Relaxed point defects in W5S20Na4 (P1)

Each is one defect in a periodic cell, named by the atoms that it adds and removes. Nearby atoms may have rearranged, and its site needn't be the most stable one. Unless it was free, the lattice is the bulk crystal's, which may come from another functional.

One W vacancy (Na12S60W14, charge -2), loosely relaxed in r2SCAN+rVV10:
86
Lattice="-10.1413 -5.1679 0.0003 4.7756 -10.3358 0.0024 -0.9296 1.8389 15.6481" pbc="T T T"
W -5.964 -12.404 0.002
W -0.576 -11.38 0.01
W -3.566 -10.388 0.005
W 1.814 -9.296 0.008
W -1.161 -8.293 0.015
W 1.212 -6.218 0.003
W -1.815 -5.301 0.017
W 0.55 -3.132 0.014
W -2.442 -1.981 0.019
W -0.004 -0.007 0.003
S -5.955 -7.573 1.544
S -6.528 -4.519 1.483
S -1.283 -3.481 1.547
S -4.766 -13.784 1.567
S -2.358 -11.763 1.565
S -5.37 -10.684 1.572
S 3.009 -10.64 1.594
S 0.021 -9.659 1.571
S -2.971 -8.666 1.564
S 2.411 -7.578 1.574
S -8.978 -6.577 1.566
S -0.552 -6.59 1.586
S -3.519 -5.605 1.583
S 1.779 -4.488 1.568
S -4.127 -2.35 1.582
S -7.523 -8.203 4.529
S 0.841 -8.186 4.544
S -5.796 -2.969 4.503
S -3.026 -13.577 4.861
S -1.173 -8.474 4.87
S -2.099 -6.633 4.889
S 0.603 -3.278 4.856
S -0.265 -1.407 4.896
S -3.915 -11.715 4.962
Na 1.642 -10.772 5.44
Na -4.905 -5.548 5.352
Na -6.711 -10.718 5.558
S 1.867 -7.768 6.301
S -6.484 -7.744 6.269
S -4.736 -2.603 6.258
S -2.557 -6.176 6.867
S -0.747 -1.002 6.877
S -4.343 -11.344 6.966
Na -1.771 -3.56 7.443
Na -3.549 -8.717 7.49
Na -5.335 -13.902 7.554
Na -0.078 -7.083 8.21
Na -8.401 -7.048 8.25
Na -1.846 -12.264 8.253
S -1.147 -9.59 8.831
S 0.657 -4.415 8.776
S -7.735 -4.392 8.954
S 2.767 -8.085 9.329
S -5.557 -8.042 9.292
S -3.751 -2.903 9.283
Na -6.971 -10.404 9.644
Na 1.308 -10.397 9.849
Na -5.22 -5.199 9.812
S -4.427 -12.278 10.733
S -2.58 -7.22 10.732
S 0.336 -3.808 10.742
S -0.777 -2.082 10.724
S -1.483 -8.951 10.784
S -8.029 -3.611 10.878
S -6.41 -12.748 11.108
S -4.576 -7.641 11.085
S -2.765 -2.517 11.077
S -5.701 -11.946 14.102
S -3.281 -9.92 14.089
S -6.296 -8.85 14.08
S 2.069 -8.816 14.078
S -0.91 -7.817 14.097
S -3.885 -6.827 14.113
S -6.885 -5.745 14.081
S 1.471 -5.746 14.073
S -9.93 -4.753 14.08
S -1.491 -4.753 14.08
S -4.452 -3.765 14.091
S -7.528 -2.685 14.077
S 0.839 -2.643 14.087
S -5.07 -0.541 14.119
S -2.214 -1.643 14.151
W -3.892 -11.66 15.645
W -7.499 -7.468 15.646
W -5.091 -5.438 15.647
W -8.124 -4.361 15.629

One W vacancy (Na12S60W14, charge -1, atomic moments summing to 0.8 μB), loosely relaxed in r2SCAN+rVV10:
86
Lattice="-10.1413 -5.1679 0.0003 4.7756 -10.3358 0.0024 -0.9296 1.8389 15.6481" pbc="T T T"
W -2.989 -13.527 0.002
W -5.963 -12.402 0.001
W -0.528 -11.37 0.009
W -3.554 -10.393 0.005
W 1.808 -9.295 0.008
W -1.169 -8.287 0.016
W 1.213 -6.214 0.001
W -1.816 -5.262 0.021
W 0.562 -3.136 0.016
W -2.421 -2.021 0.027
W -0.006 -0.009 0.002
S -2.339 -11.782 1.549
S -5.947 -7.565 1.533
S -6.574 -4.52 1.515
S -4.784 -13.788 1.573
S -5.357 -10.686 1.572
S 3.004 -10.652 1.585
S 0.023 -9.643 1.576
S -2.963 -8.672 1.572
S 2.408 -7.578 1.572
S -8.974 -6.577 1.565
S -0.559 -6.576 1.58
S -3.543 -5.589 1.575
S 1.796 -4.491 1.567
S -1.254 -3.477 1.566
S -4.13 -2.346 1.595
S -7.512 -8.203 4.528
S 0.853 -8.197 4.547
S -5.791 -2.979 4.516
S 0.607 -3.272 4.834
S -3.026 -13.58 4.854
S -1.168 -8.475 4.851
S -2.082 -6.629 4.88
S -0.26 -1.401 4.891
S -3.912 -11.717 4.957
Na 1.626 -10.756 5.549
Na -4.919 -5.535 5.455
Na -6.727 -10.708 5.617
S -6.487 -7.753 6.275
S 1.863 -7.777 6.308
S -4.74 -2.614 6.272
S -2.544 -6.183 6.856
S -0.734 -1.009 6.873
S -4.339 -11.345 6.957
Na -1.756 -3.568 7.435
Na -5.345 -13.901 7.535
Na -3.549 -8.722 7.48
Na -0.08 -7.069 8.22
Na -1.845 -12.242 8.258
Na -8.403 -7.046 8.254
S -1.155 -9.573 8.84
S 0.656 -4.407 8.787
S -7.742 -4.379 8.931
S 2.761 -8.073 9.317
S -5.559 -8.033 9.282
S -3.748 -2.895 9.267
Na -6.956 -10.412 9.594
Na -5.212 -5.21 9.719
Na 1.321 -10.404 9.779
S -4.432 -12.289 10.745
S -0.781 -2.082 10.74
S -1.504 -8.96 10.795
S -2.589 -7.221 10.756
S 0.324 -3.813 10.752
S -8.042 -3.631 10.856
S -6.422 -12.756 11.098
S -4.593 -7.632 11.078
S -2.777 -2.511 11.066
S -5.716 -11.95 14.096
S -3.264 -9.942 14.105
S -6.283 -8.853 14.078
S 2.061 -8.834 14.088
S -0.909 -7.8 14.093
S -3.877 -6.833 14.106
S -6.878 -5.739 14.084
S 1.469 -5.746 14.073
S -9.931 -4.755 14.079
S -1.502 -4.736 14.086
S -4.476 -3.747 14.098
S -7.569 -2.691 14.059
S 0.854 -2.645 14.086
S -2.189 -1.638 14.14
S -5.085 -0.552 14.119
W -7.484 -7.473 15.644
W -5.06 -5.429 15.645
W -8.13 -4.368 15.624

One S vacancy (Na12S59W15, charge -2), relaxed in r2SCAN+rVV10:
86
Lattice="-10.1413 -5.1679 0.0003 4.7756 -10.3358 0.0024 -0.9296 1.8389 15.6481" pbc="T T T"
W -2.975 -13.402 0.026
W -3.581 -10.334 0.005
W 1.757 -9.327 0.027
W -1.191 -8.28 0.025
W -1.781 -5.191 0.018
W -4.605 -4.065 0.037
W -2.492 -2.195 0.033
W -0.606 -11.381 0.149
S -5.39 -10.669 1.547
S -5.969 -7.565 1.518
S -8.942 -6.537 1.53
S -6.52 -4.471 1.543
S 1.791 -4.472 1.529
S -4.788 -13.799 1.563
S -2.44 -11.699 1.622
S 2.964 -10.728 1.567
S -0.013 -9.629 1.624
S -3.009 -8.599 1.565
S 2.397 -7.586 1.561
S -0.582 -6.555 1.581
S -3.586 -5.521 1.593
S -1.186 -3.437 1.576
S -4.182 -2.401 1.685
S -7.518 -8.162 4.53
S -5.798 -3.008 4.538
S 0.809 -8.177 4.551
S 0.607 -3.258 4.844
S -3.037 -13.589 4.88
S -1.209 -8.431 4.879
S -2.097 -6.572 4.938
S -0.289 -1.403 4.907
S -3.908 -11.719 4.955
Na 1.626 -10.734 5.506
Na -6.746 -10.683 5.607
Na -4.936 -5.519 5.554
S -6.49 -7.763 6.296
S 1.852 -7.776 6.305
S -4.735 -2.607 6.284
S -2.551 -6.172 6.933
S -0.756 -1.013 6.897
S -4.353 -11.337 6.953
Na -5.318 -13.912 7.467
Na -3.524 -8.734 7.484
Na -1.727 -3.572 7.467
Na -8.419 -7.089 8.244
Na -0.07 -7.092 8.243
Na -1.861 -12.26 8.251
S -1.129 -9.604 8.829
S -7.697 -4.44 8.827
S 0.68 -4.446 8.799
S -5.541 -8.083 9.291
S 2.816 -8.088 9.287
S -3.742 -2.91 9.264
Na -6.96 -10.43 9.726
Na 1.387 -10.432 9.685
Na -5.173 -5.252 9.683
S -4.362 -12.421 10.744
S -2.564 -7.233 10.725
S -0.76 -2.081 10.705
S -1.455 -8.955 10.783
S -8.031 -3.808 10.786
S 0.342 -3.811 10.755
S -6.361 -12.837 11.087
S -4.56 -7.644 11.077
S -2.755 -2.501 11.058
S -6.888 -5.721 14.043
S -5.686 -11.951 14.097
S -3.232 -9.881 14.12
S -6.288 -8.857 14.06
S 1.959 -8.938 14.114
S -0.941 -7.912 14.134
S -3.896 -6.77 14.097
S 1.446 -5.784 14.081
S -9.885 -4.69 14.05
S -1.526 -4.736 14.083
S -4.473 -3.609 14.056
S 0.844 -2.649 14.06
S -7.379 -2.549 14.119
S -2.192 -1.628 14.082
W -6.898 -10.577 15.636
W -7.493 -7.459 15.61
W -5.103 -5.372 15.627
W 0.265 -4.379 15.637
W -8.075 -4.342 15.616
W -0.345 -1.256 15.623
W -0.95 1.82 15.635

One interstitial Na atom (Na13S60W15, charge +1), relaxed in r2SCAN+rVV10:
88
Lattice="-10.1413 -5.1679 0.0003 4.7756 -10.3358 0.0024 -0.9296 1.8389 15.6481" pbc="T T T"
S -4.76 -13.796 1.53
S -2.373 -11.726 1.528
S -5.361 -10.694 1.525
S 2.995 -10.694 1.515
S 0.018 -9.668 1.521
S -2.973 -8.631 1.531
S -5.951 -7.597 1.516
S 2.4 -7.59 1.516
S -8.937 -6.562 1.523
S -0.581 -6.563 1.523
S -3.569 -5.531 1.527
S -6.554 -4.509 1.516
S 1.798 -4.502 1.512
S -1.186 -3.465 1.521
S -4.158 -2.427 1.511
Na -3.143 -1.093 4.137
S -5.789 -3.136 4.405
S -7.617 -8.22 4.469
S 0.979 -8.539 4.678
S -1.856 -6.765 4.796
S -7.79 -3.374 4.846
S 0.506 -3.251 4.775
S -3.941 -11.87 4.875
S -1.077 -8.668 4.874
S -0.339 -1.352 4.892
Na -4.934 -5.606 5.585
Na -6.816 -10.734 5.715
S -4.621 -2.624 6.049
S -6.563 -7.837 6.21
S 1.873 -7.924 6.438
S -2.456 -6.261 6.721
S -4.331 -11.405 6.858
S -0.724 -1.059 6.901
Na -3.435 -8.815 7.346
Na -1.649 -3.655 7.383
Na -5.375 -13.922 7.548
Na 1.493 -10.529 7.721
Na -1.806 -12.298 8.055
Na -8.397 -7.068 8.215
Na -0.117 -7.022 8.254
S -1.038 -9.652 8.755
S -7.674 -4.421 8.822
S 0.647 -4.38 8.914
S -3.755 -2.796 9.044
S -5.447 -8.056 9.169
S 2.707 -8.127 9.417
Na -5.107 -5.194 9.637
Na -6.955 -10.361 9.725
S -0.846 -1.826 10.548
S -4.351 -12.39 10.697
S -1.631 -9.351 10.71
S -2.492 -7.459 10.775
S -8.009 -3.77 10.761
S 0.218 -3.562 10.778
S -2.875 -2.201 10.821
S -4.522 -7.677 10.983
S -6.348 -12.778 11.118
Na 1.158 -9.701 11.184
S -3.306 -9.893 14.036
S -6.285 -8.858 14.034
S 2.069 -8.856 14.037
S -0.917 -7.823 14.038
S -6.88 -5.76 14.029
S 1.473 -5.754 14.025
S -9.869 -4.726 14.028
S -1.521 -4.73 14.03
S -4.499 -3.695 14.031
S -7.483 -2.656 14.038
S 0.869 -2.651 14.035
S -2.106 -1.63 14.038
S -5.096 -0.594 14.031
S -5.675 -11.952 14.058
S -3.896 -6.79 14.052
W -3.894 -11.612 15.615
W -6.882 -10.578 15.605
W -1.516 -9.547 15.601
W -4.497 -8.514 15.607
W -7.481 -7.48 15.6
W 0.872 -7.472 15.599
W -2.109 -6.447 15.611
W -5.093 -5.413 15.605
W -8.08 -4.385 15.596
W 0.272 -4.381 15.593
W -2.709 -3.351 15.602
W -11.05 -3.345 15.602
W -5.691 -2.32 15.602
W -0.323 -1.276 15.605
W -3.301 -0.251 15.594

One interstitial W atom (Na12S60W16, charge +2), loosely relaxed in r2SCAN+rVV10:
88
Lattice="-10.1413 -5.1679 0.0003 4.7756 -10.3358 0.0024 -0.9296 1.8389 15.6481" pbc="T T T"
S -4.65 -13.758 1.534
S -2.279 -11.691 1.517
S -5.244 -10.657 1.537
S 3.095 -10.658 1.539
S 0.106 -9.632 1.529
S -2.877 -8.595 1.515
S -5.842 -7.55 1.529
S 2.502 -7.556 1.534
S -8.829 -6.512 1.533
S -0.491 -6.524 1.532
S -3.475 -5.486 1.516
S -6.452 -4.453 1.523
S 1.903 -4.46 1.546
S -1.089 -3.425 1.537
S -4.071 -2.388 1.526
Na 1.672 -10.856 4.557
S -7.569 -7.789 4.574
S -2.314 -6.628 4.644
S -1.283 -8.411 4.747
S 0.757 -8.104 4.716
S 0.554 -2.83 4.676
S -6.031 -2.378 4.806
S -0.272 -0.961 5.074
S -3.168 -13.021 5.389
S -4.296 -11.246 5.69
Na -4.122 -8.441 6.043
S -4.674 -2.159 6.344
Na -7.736 -10.429 6.533
S -6.758 -7.746 6.488
Na -5.535 -5.027 6.484
S 1.561 -7.951 6.62
S -2.899 -6.066 6.567
S -0.795 -1.003 7.078
Na -1.816 -3.592 7.231
S -5.233 -11.3 7.562
Na -5.003 -14.149 7.889
Na -0.742 -7.085 7.92
S -2.313 -10.001 8.072
Na 1.641 -10.279 8.227
Na -8.69 -7.226 8.509
S 0.432 -4.691 8.671
S -7.225 -4.871 8.812
Na -6.213 -2.309 8.808
S -3.505 -2.555 9.214
W -4.191 -10.265 9.508
S 2.892 -8.003 9.689
S -6.336 -9.258 9.813
S -1.893 -9.514 10.095
S -1.711 -7.587 10.493
S -5.564 -13.735 10.617
S -0.256 -4.426 10.604
S -4.063 -12.086 10.703
S -7.067 -4.177 10.727
S -4.757 -8.504 10.898
S -0.567 -2.379 10.857
S -2.59 -2.085 11.005
Na -4.278 -4.561 11.117
Na 2.1 -5.916 11.279
S -5.595 -11.922 14.045
S -3.201 -9.856 14.028
S -6.199 -8.82 14.049
S 2.17 -8.82 14.049
S -0.811 -7.784 14.049
S -3.795 -6.749 14.033
S -6.788 -5.726 14.044
S -9.767 -4.69 14.049
S -1.411 -4.681 14.045
S -4.396 -3.649 14.038
S -7.383 -2.623 14.034
S -4.99 -0.548 14.035
S 1.568 -5.717 14.067
S 0.978 -2.614 14.063
S -1.998 -1.576 14.069
W -3.799 -11.577 15.602
W -6.775 -10.541 15.622
W -1.416 -9.509 15.603
W -4.397 -8.477 15.595
W -7.377 -7.441 15.625
W 0.971 -7.446 15.619
W -2.009 -6.407 15.61
W -4.994 -5.375 15.603
W -7.974 -4.341 15.608
W 0.372 -4.335 15.62
W -10.957 -3.306 15.614
W -2.606 -3.306 15.611
W -5.596 -2.27 15.6
W -0.216 -1.236 15.63
W -3.206 -0.205 15.614

One interstitial W atom (Na12S60W16, charge -2), loosely relaxed in r2SCAN+rVV10:
88
Lattice="-10.1413 -5.1679 0.0003 4.7756 -10.3358 0.0024 -0.9296 1.8389 15.6481" pbc="T T T"
W 0.432 -3.216 0.012
S -2.547 -11.831 1.536
S -0.176 -9.787 1.536
S -3.152 -8.739 1.533
S -6.106 -7.694 1.535
S -0.772 -6.668 1.55
S -3.744 -5.635 1.539
S -6.728 -4.599 1.544
S -4.34 -2.531 1.523
S -4.941 -13.897 1.558
S -5.531 -10.803 1.553
S 2.814 -10.805 1.556
S 2.215 -7.703 1.556
S -9.112 -6.659 1.572
S 1.623 -4.609 1.563
S -1.369 -3.572 1.562
S 0.275 -8.027 4.299
S -7.478 -8.244 4.363
S -5.779 -3.15 4.448
S -1.719 -7.965 4.668
S -3.02 -13.543 4.869
S -3.619 -11.569 5.025
S 0.776 -3.5 5.034
S -2.284 -6.067 5.211
Na 1.074 -10.484 5.289
Na -6.262 -10.628 5.442
S -0.061 -1.762 5.737
S -6.154 -7.965 5.964
Na -4.999 -5.471 5.954
S -4.63 -2.61 6.067
S -3.963 -11.213 7.043
S 3.252 -9.693 7.003
S 1.816 -6.352 7.049
S -2.489 -5.881 7.303
Na -1.461 -3.274 7.53
Na -3.058 -8.637 7.632
S -0.217 -9.253 7.751
Na -8.116 -7.2 7.756
W 1.78 -8.348 7.929
Na -4.666 -13.733 8.058
S -7.058 -4.664 8.162
Na -1.547 -12.124 8.259
S -5.381 -8.113 9.098
Na -0.484 -6.504 9.119
S 0.867 -4.14 9.14
S -3.647 -2.657 9.196
Na -4.562 -5.31 9.278
Na -6.462 -10.68 9.459
S 2.1 -8.028 10.1
S -7.128 -4.636 10.264
Na 0.57 -10.368 10.422
S -4.821 -12.821 10.627
S -2.133 -10.01 10.631
S -2.412 -7.98 10.7
S -7.554 -2.686 10.743
S -0.769 -1.651 10.737
S -4.44 -7.636 10.882
S 0.544 -3.201 10.946
S -2.724 -2.344 11.023
S -3.491 -10.004 14.043
S -4.673 -3.792 14.041
S -5.264 -0.702 14.04
S -5.873 -12.067 14.064
S -6.473 -8.963 14.059
S 1.895 -8.96 14.065
S -1.086 -7.93 14.05
S -4.067 -6.899 14.056
S -7.067 -5.864 14.055
S 1.287 -5.86 14.064
S -10.045 -4.832 14.072
S -1.687 -4.83 14.053
S -7.674 -2.766 14.072
S 0.688 -2.748 14.095
S -2.267 -1.72 14.084
W -4.085 -11.717 15.631
W -7.064 -10.688 15.631
W -1.692 -9.659 15.601
W -4.675 -8.621 15.617
W -7.656 -7.583 15.638
W 0.691 -7.586 15.634
W -2.283 -6.553 15.627
W -5.264 -5.516 15.61
W -8.257 -4.486 15.637
W 0.091 -4.487 15.638
W -2.884 -3.452 15.619
W -5.869 -2.42 15.616
W -3.479 -0.351 15.626
W -1.093 1.719 15.637

One interstitial W atom (Na12S60W16, charge +1, atomic moments summing to 0.6 μB), loosely relaxed in r2SCAN+rVV10:
88
Lattice="-10.1413 -5.1679 0.0003 4.7756 -10.3358 0.0024 -0.9296 1.8389 15.6481" pbc="T T T"
S -4.647 -13.768 1.503
S -2.273 -11.699 1.485
S -5.241 -10.664 1.505
S 3.1 -10.669 1.507
S 0.107 -9.64 1.496
S -2.873 -8.601 1.478
S -5.84 -7.559 1.494
S 2.5 -7.565 1.503
S -8.825 -6.52 1.492
S -0.491 -6.534 1.496
S -3.473 -5.494 1.48
S -6.446 -4.462 1.489
S 1.905 -4.466 1.513
S -1.086 -3.435 1.5
S -4.067 -2.399 1.489
S -7.63 -7.606 4.557
S -2.424 -6.604 4.612
S -1.354 -8.36 4.7
S 0.678 -7.992 4.719
S 0.494 -2.612 4.656
S -5.85 -2.316 4.801
S -3.038 -12.956 5.23
Na 1.725 -10.612 5.172
S -0.271 -0.766 5.24
S -4.089 -11.203 5.679
Na -4.116 -8.432 6.102
S -6.808 -7.94 6.428
Na -5.587 -5.011 6.437
S -2.965 -6.014 6.536
S -4.67 -2.179 6.497
S 1.48 -8.106 6.635
Na -7.555 -10.685 7.107
Na -1.863 -3.533 7.157
S -0.789 -0.975 7.24
S -4.957 -11.469 7.599
Na -0.806 -7.115 7.909
S -2.175 -9.888 8.203
Na -9.737 -3.869 8.191
Na -8.616 -7.323 8.512
Na 1.691 -10.333 8.61
S 0.303 -4.675 8.596
S -7.18 -4.955 8.781
Na -6.28 -2.316 9.024
S -3.542 -2.723 9.239
W -4.164 -10.146 9.498
S 2.83 -7.877 9.541
S -6.463 -9.328 9.758
S -1.962 -9.281 10.232
S -4.904 -8.177 10.517
S -1.853 -7.301 10.494
Na -4.182 -5.16 10.598
S -0.236 -4.476 10.579
S -6.926 -4.474 10.744
S -5.767 -13.568 10.772
S -4.117 -11.882 10.793
S -0.609 -2.447 10.863
S -2.642 -2.266 11.042
Na 2.172 -5.942 11.305
S -5.593 -11.926 14.015
S -3.199 -9.863 13.995
S -6.192 -8.83 14.011
S 2.172 -8.826 14.012
S -0.807 -7.795 14.012
S -3.795 -6.759 13.995
S -6.784 -5.737 14.011
S 1.57 -5.726 14.041
S -9.763 -4.697 14.011
S -1.41 -4.69 14.008
S -4.395 -3.659 13.998
S -7.38 -2.63 13.999
S 0.982 -2.623 14.027
S -1.996 -1.584 14.033
S -4.987 -0.557 13.999
W -3.795 -11.584 15.57
W -6.772 -10.548 15.594
W -1.411 -9.518 15.57
W -4.394 -8.485 15.562
W -7.374 -7.451 15.59
W 0.974 -7.457 15.589
W -2.007 -6.417 15.572
W -4.991 -5.382 15.566
W -7.97 -4.348 15.572
W 0.373 -4.341 15.588
W -10.956 -3.313 15.578
W -2.607 -3.315 15.573
W -5.591 -2.279 15.564
W -0.212 -1.246 15.593
W -3.202 -0.212 15.579

One interstitial W atom (Na12S60W16, charge -1, atomic moments summing to 0.6 μB), loosely relaxed in r2SCAN+rVV10:
88
Lattice="-10.1413 -5.1679 0.0003 4.7756 -10.3358 0.0024 -0.9296 1.8389 15.6481" pbc="T T T"
S -4.903 -13.871 1.541
S -2.511 -11.806 1.523
S -5.494 -10.777 1.541
S 2.851 -10.777 1.539
S -0.138 -9.76 1.521
S -3.115 -8.712 1.522
S -6.073 -7.664 1.524
S 2.251 -7.676 1.54
S -0.738 -6.638 1.529
S -3.709 -5.606 1.525
S -6.69 -4.571 1.526
S 1.657 -4.582 1.546
S -1.336 -3.544 1.543
S -4.303 -2.503 1.506
S -9.075 -6.63 1.555
S -7.396 -8.452 4.391
S 0.221 -7.926 4.364
S -5.713 -3.179 4.433
S -1.764 -7.859 4.692
S -2.959 -13.537 4.819
S 0.754 -3.557 4.927
S -3.533 -11.555 4.969
Na 0.839 -10.474 5.23
S -2.315 -5.969 5.3
Na -6.234 -10.76 5.509
S 0.11 -1.925 5.871
S -6.274 -7.976 6.037
Na -5.036 -5.478 6.007
S -4.585 -2.65 6.075
S 3.18 -9.751 6.881
S -3.938 -11.236 6.983
S 1.789 -6.387 7.115
S -2.546 -5.946 7.387
Na -1.517 -3.336 7.617
S -0.275 -9.309 7.736
Na -3.081 -8.7 7.699
Na -4.711 -13.763 7.932
W 1.738 -8.429 7.9
Na -8.027 -7.269 8.099
Na -1.552 -12.16 8.202
S -7.094 -4.695 8.188
S -5.44 -8.2 9.088
Na -0.516 -6.603 9.175
S 0.801 -4.233 9.207
S -3.701 -2.645 9.211
Na -4.602 -5.28 9.332
Na -6.612 -10.716 9.563
S 2.092 -8.218 10.071
S -7.173 -4.579 10.286
S -4.937 -12.862 10.505
Na 0.436 -10.424 10.491
S -2.264 -9.968 10.596
S -7.674 -2.623 10.668
S -0.809 -1.643 10.689
S -2.533 -7.951 10.759
S -4.572 -7.623 10.879
S 0.514 -3.172 10.958
S -2.752 -2.346 11.028
S -5.837 -12.039 14.049
S -3.457 -9.975 14.031
S -6.438 -8.935 14.048
S 1.932 -8.932 14.048
S -1.051 -7.902 14.038
S -4.035 -6.872 14.045
S -7.029 -5.839 14.044
S 1.324 -5.832 14.049
S -1.652 -4.803 14.037
S -4.638 -3.767 14.027
S -5.228 -0.673 14.024
S -10.009 -4.804 14.056
S -7.634 -2.74 14.055
S 0.726 -2.719 14.085
S -2.23 -1.694 14.067
W -4.047 -11.69 15.615
W -7.027 -10.66 15.618
W -1.657 -9.631 15.589
W -4.64 -8.595 15.606
W -7.618 -7.556 15.628
W 0.729 -7.559 15.618
W -2.249 -6.526 15.612
W -5.228 -5.488 15.6
W -8.22 -4.459 15.62
W 0.127 -4.46 15.622
W -2.85 -3.424 15.603
W -5.832 -2.392 15.601
W -0.462 -1.348 15.644
W -3.443 -0.322 15.608
W -1.058 1.747 15.621

One interstitial S atom (Na12S61W15, charge +2), loosely relaxed in r2SCAN+rVV10:
88
Lattice="-10.1413 -5.1679 0.0003 4.7756 -10.3358 0.0024 -0.9296 1.8389 15.6481" pbc="T T T"
W -5.328 -15.335 0.018
W -2.948 -13.265 0.015
W -5.932 -12.233 0.018
W -0.564 -11.197 0.013
W -3.544 -10.166 0.017
W -6.532 -9.131 0.004
W 1.824 -9.125 0.018
W -1.165 -8.096 0.022
W -4.147 -7.064 0.007
W 1.221 -6.033 0.007
W -1.765 -5.003 0.011
W -4.745 -3.969 0.005
W 0.625 -2.932 0.016
W -2.356 -1.899 0.017
S -6.54 -4.327 1.547
S -4.737 -13.613 1.584
S -2.348 -11.545 1.584
S -5.344 -10.504 1.586
S 3.016 -10.508 1.583
S 0.036 -9.48 1.574
S -2.961 -8.439 1.581
S -5.937 -7.405 1.565
S 2.418 -7.402 1.585
S -8.912 -6.378 1.579
S -0.566 -6.373 1.585
S -3.556 -5.343 1.58
S 1.822 -4.316 1.57
S -1.168 -3.281 1.58
S -4.147 -2.244 1.58
S -5.846 -3.754 4.504
S -1.275 -8.507 4.611
Na -6.274 -10.549 4.693
S -7.509 -7.96 4.671
S 0.611 -3.164 4.731
Na -3.24 -1.339 4.72
S -3.808 -12.17 4.779
S 0.799 -8.715 4.76
S -0.349 -1.339 4.844
S -7.861 -3.786 4.877
S -1.75 -6.568 4.963
S -4.787 -3.124 6.172
Na -5.03 -5.862 6.316
S -6.591 -8.195 6.533
S -4.46 -11.628 6.677
S 1.373 -8.489 6.727
S -1.065 -1.102 6.767
S -2.398 -6.487 6.927
Na -3.627 -8.976 7.027
Na -1.918 -3.726 7.561
S 0.933 -10.324 7.656
Na -5.584 -14.058 7.78
Na -6.855 -2.417 7.853
Na -8.799 -7.076 8.039
S -1.062 -10.146 8.241
Na -0.201 -6.978 8.721
S 0.553 -4.365 8.908
S -7.941 -4.638 9.019
Na -6.849 -9.989 9.161
S -4.993 -7.797 9.246
S -3.984 -2.891 9.241
S 2.552 -8.092 9.62
Na -5.394 -5.135 10.192
S -1.232 -10.054 10.304
S -4.441 -12.282 10.533
S -0.983 -1.921 10.576
S -1.994 -8.171 10.8
S 0.197 -3.575 10.802
S -8.435 -3.83 10.867
S -6.452 -12.223 11.005
S -4.013 -8.329 10.972
S -2.976 -2.376 10.963
Na 1.656 -9.925 11.463
S -5.66 -11.766 14.109
S -0.3 -10.736 14.092
S -3.282 -9.705 14.096
S -6.263 -8.675 14.095
S 2.089 -8.665 14.103
S -0.893 -7.63 14.106
S -3.878 -6.605 14.099
S -6.862 -5.577 14.076
S 1.492 -5.568 14.091
S -9.86 -4.543 14.086
S -1.501 -4.542 14.093
S -4.482 -3.508 14.087
S -7.466 -2.467 14.08
S 0.886 -2.469 14.09
S -2.091 -1.438 14.101
W -8.064 -4.2 15.638

One interstitial S atom (Na12S61W15, charge -2), loosely relaxed in r2SCAN+rVV10:
88
Lattice="-10.1413 -5.1679 0.0003 4.7756 -10.3358 0.0024 -0.9296 1.8389 15.6481" pbc="T T T"
S -4.724 -13.869 1.482
S -2.346 -11.809 1.466
S -5.322 -10.779 1.473
S 3.022 -10.77 1.501
S 0.031 -9.748 1.478
S -2.95 -8.711 1.466
S -5.912 -7.672 1.471
S 2.436 -7.673 1.479
S -8.901 -6.63 1.502
S -0.565 -6.637 1.466
S -3.546 -5.605 1.466
S -6.518 -4.568 1.47
S 1.839 -4.588 1.495
S -1.164 -3.546 1.501
S -4.145 -2.507 1.464
S 0.542 -7.624 4.334
S -7.437 -8.197 4.513
S -1.449 -7.972 4.64
S -5.587 -2.774 4.594
S -7.589 -3.23 4.823
S 0.665 -3.172 4.839
S -3.947 -11.857 4.851
S -2.415 -6.188 5.031
S -0.193 -1.304 4.953
S 1.505 -7.557 6.149
Na -6.975 -10.546 6.334
S -6.413 -7.78 6.265
S -4.692 -2.302 6.399
Na -5.239 -5.163 6.477
S -4.332 -11.379 6.834
S -0.547 -0.892 6.951
Na 1.549 -10.204 7.123
S -2.621 -6.027 7.09
Na -3.586 -8.682 7.28
Na -1.64 -3.426 7.472
Na -5.078 -13.853 8.029
Na -8.227 -7.006 8.274
Na -1.994 -12.045 8.371
Na -0.03 -6.925 8.372
S -7.15 -4.454 8.52
S -1.213 -9.442 8.716
S 0.783 -4.315 8.821
S 2.523 -8.004 8.958
S -5.57 -8.085 9.211
S -3.608 -2.387 9.216
Na -6.374 -10.715 10.023
Na -4.913 -4.56 10.252
Na 1.046 -9.868 10.47
S -7.713 -4.774 10.531
S -3.784 -11.901 10.646
S -1.805 -9.024 10.656
S -2.615 -7.13 10.669
S 0.46 -3.633 10.741
S -0.545 -1.836 10.702
S -4.674 -7.353 10.902
S -9.263 -3.449 10.884
S 2.352 -7.617 11.041
S -2.59 -2.127 11.002
S -5.666 -12.05 13.983
S -3.277 -9.974 13.972
S -6.265 -8.94 13.983
S 2.1 -8.939 14.009
S -0.879 -7.897 13.987
S -3.866 -6.868 13.994
S -6.864 -5.838 13.987
S 1.495 -5.84 13.989
S -9.848 -4.814 14.012
S -1.483 -4.799 13.984
S -4.466 -3.767 13.973
S -7.46 -2.742 13.975
S 0.893 -2.726 14.011
S -2.062 -1.686 14.03
S -5.053 -0.662 13.979
W -3.872 -11.694 15.548
W -1.487 -9.624 15.546
W -4.468 -8.596 15.545
W -5.065 -5.489 15.546
W -5.666 -2.39 15.542
W -6.852 -10.665 15.554
W -7.45 -7.56 15.563
W 0.901 -7.559 15.568
W -2.081 -6.524 15.557
W -8.05 -4.457 15.562
W 0.305 -4.46 15.562
W -2.681 -3.421 15.555
W -0.288 -1.355 15.597
W -3.274 -0.316 15.574
W -0.89 1.745 15.573
